Relaxed surfaces of AgMg2InS4 (Pmn21)

Miller indices refer to the conventional cell with roughly a = 8.1 Å, b = 7.0 Å, c = 6.6 Å. A slab's termination, or an adsorbate's site, needn't be the most stable one. Unless it was free, the lattice is the bulk crystal's, which may come from another functional.

A (110) slab (4 Ag, 4 In, 8 Mg and 16 S atoms), relaxed in r2SCAN+rVV10:
32
Lattice="6.6012 0 0 0 10.7167 0 0 0 24.0916" pbc="T T F"
S 0.714 2.438 7.107
S 4.183 10.512 7.527
Ag 3.042 1.974 7.763
Mg 6.406 0.455 8.011
S 0.851 6.247 8.462
In 0.094 3.949 8.892
S 4.187 3.879 9.045
Mg 3.128 6.013 9.061
S 0.879 9.876 9.736
In 3.357 9.958 9.735
Mg 0.042 7.653 10.274
S 4.203 7.697 10.338
S 0.925 3.178 11.123
Mg 3.373 3 11.186
Ag 0.032 0.817 11.498
S 4.083 0.713 11.602
S 0.782 6.893 12.49
Ag 3.333 6.788 12.594
Mg 0.072 4.605 12.906
S 4.226 4.428 12.969
S 0.902 10.625 13.754
Mg 3.342 10.669 13.817
In 0.056 8.364 14.357
S 4.179 8.446 14.356
Mg 6.428 1.593 15.03
S 0.886 3.726 15.047
In 3.395 3.656 15.199
S 4.152 1.359 15.63
Mg 3.106 7.15 16.08
Ag 6.342 5.631 16.329
S 0.883 7.81 16.564
S 4.015 5.167 16.985

A (010) slab (4 Ag, 4 In, 8 Mg and 16 S atoms), relaxed in r2SCAN+rVV10:
32
Lattice="6.6012 0 0 0 8.1663 0 0 0 25.9705" pbc="T T F"
S 3.848 0 6.951
S 4.109 4.083 7.208
Ag 6.11 0 7.781
In 6.38 4.083 7.867
Mg 3.397 1.934 8.214
Mg 3.397 6.233 8.214
S 0.901 2.03 8.436
S 0.901 6.136 8.436
S 4.23 2.006 10.576
S 4.23 6.16 10.576
Mg 0.073 2.008 10.762
Mg 0.073 6.159 10.762
In 3.405 0 11.737
S 0.926 0 11.8
Ag 3.328 4.083 11.755
S 0.786 4.083 11.853
S 4.087 0 14.117
Ag 0.027 0 14.215
In 0.104 4.083 14.234
S 4.227 4.083 14.171
Mg 3.373 2.076 15.208
Mg 3.373 6.091 15.208
S 0.93 2.077 15.395
S 0.93 6.089 15.395
S 4.201 2.053 17.535
S 4.201 6.114 17.535
Mg 0.096 2.15 17.756
Mg 0.096 6.017 17.756
In 3.079 0 18.104
Ag 2.81 4.083 18.19
S 0.808 0 18.762
S 0.547 4.083 19.019

A (100) slab (4 Ag, 4 In, 8 Mg and 16 S atoms), relaxed in r2SCAN+rVV10 with the first 16 atoms held:
32
Lattice="6.6012 0 0 0 6.9396 0 0 0 28.7322" pbc="T T F"
S 4.023 1.154 11.283
Ag 6.569 1.154 11.283
S 0.829 5.674 11.283
In 3.299 5.741 11.283
Mg 3.305 2.304 13.322
Mg 0.005 4.636 13.327
S 4.161 4.591 13.284
S 0.86 2.348 13.366
In 6.6 1.198 15.366
S 4.13 1.265 15.366
S 0.722 5.785 15.366
Ag 3.269 5.785 15.366
S 0.86 2.348 17.367
Mg 3.305 2.304 17.41
Mg 0.005 4.636 17.405
S 4.161 4.591 17.449
S 4.118 1.457 7.072
S 0.716 5.698 7.161
In 6.324 0.843 7.687
Ag 3.066 6.255 7.715
S 0.898 2.349 9.207
Mg 3.342 2.303 9.199
Mg 0.031 4.616 9.211
S 4.177 4.604 9.289
S 4.077 1.156 19.436
S 0.815 5.692 19.448
In 3.305 5.747 19.471
Ag 0.106 1.314 19.62
Mg 2.998 2.5 21.147
Mg 6.438 4.158 21.06
S 4.115 4.611 21.496
S 0.802 2.187 21.855

A (120) slab (8 Ag, 8 In, 16 Mg and 32 S atoms), relaxed in r2SCAN+rVV10:
64
Lattice="6.6012 0 0 0 17.7458 0 0 0 26.5649" pbc="T T F"
S 4.073 1.416 7.212
S 0.787 3.85 7.441
S 4.192 8.345 7.704
In 6.354 1.721 7.85
Mg 3.059 3.408 8.041
S 0.799 10.959 8.168
Mg 6.399 8.841 8.419
S 3.92 15.334 8.484
Ag 3.168 10.407 8.684
Mg 3.376 17.542 8.99
S 0.87 0.027 9.114
Ag 6.155 15.476 9.351
Mg 0.017 4.83 9.593
S 4.183 4.82 9.561
S 0.875 7.068 9.677
In 3.351 7.199 9.652
In 0.127 11.807 10.334
S 4.244 11.807 10.479
Mg 3.431 14.124 10.459
S 0.984 14.081 10.784
S 4.182 0.879 11.102
Mg 0.035 0.922 11.269
Ag 3.279 3.245 11.389
S 0.727 3.286 11.386
S 4.097 8.002 11.864
Ag 0.049 8.022 11.955
Mg 3.398 10.339 12.222
S 0.954 10.387 12.209
S 4.213 14.961 12.707
Mg 0.057 14.924 12.863
S 0.882 17.236 13.009
In 3.362 17.234 12.988
In 0.061 4.27 13.577
S 4.183 4.267 13.556
Mg 3.358 6.58 13.702
S 0.913 6.542 13.858
Mg 0.097 11.165 14.343
S 4.255 11.117 14.356
Ag 3.349 13.482 14.61
S 0.796 13.502 14.701
S 4.028 0.472 15.179
Ag 6.579 0.513 15.176
Mg 3.336 2.836 15.296
S 0.882 2.879 15.463
S 4.284 7.423 15.781
Mg 0.13 7.38 16.106
S 0.944 9.697 16.086
In 3.428 9.697 16.231
In 0.05 14.305 16.913
S 4.176 14.436 16.888
S 0.883 16.684 17.004
Mg 3.317 16.674 16.972
Ag 2.854 6.028 17.214
S 4.171 3.731 17.451
Mg 0.075 3.961 17.575
Ag 6.468 11.096 17.881
S 0.619 6.17 18.081
Mg 3.098 12.662 18.146
S 4.099 10.545 18.397
Mg 6.359 0.35 18.523
In 3.054 2.037 18.715
S 0.892 13.158 18.861
S 4.087 17.654 19.123
S 0.772 2.342 19.353
